Relaxed crystal structures

Mg3Ga2Se6 (R3), relaxed in HSE06:
{"group": "R3", "cell": {"a": 7.173, "c": 19.779}, "sites": [["Mg", "9b", 0.0058, 0.3142, 0], ["Ga", "3a", 0, 0, 0.1686], ["Ga", "3a", 0, 0, 0.505], ["Se", "3a", 0, 0, 0.2915], ["Se", "3a", 0, 0, 0.6286], ["Se", "3a", 0, 0, 0.947], ["Se", "9b", 0.0237, 0.3348, 0.1316]]}

Mg3Ga2Se6 (C2), relaxed in HSE06:
{"group": "C2", "cell": {"a": 13.201, "b": 5.749, "c": 8.132, "beta": 111.69}, "sites": [["Mg", "2b", 0, 0, 0.5], ["Mg", "4c", 0.1566, 0.481, 0.313], ["Ga", "4c", 0.3306, -0.0247, 0.1595], ["Se", "4c", 0.9865, 0.2323, 0.2257], ["Se", "4c", 0.8293, 0.7211, 0.4088], ["Se", "4c", 0.1625, 0.7515, 0.0636]]}
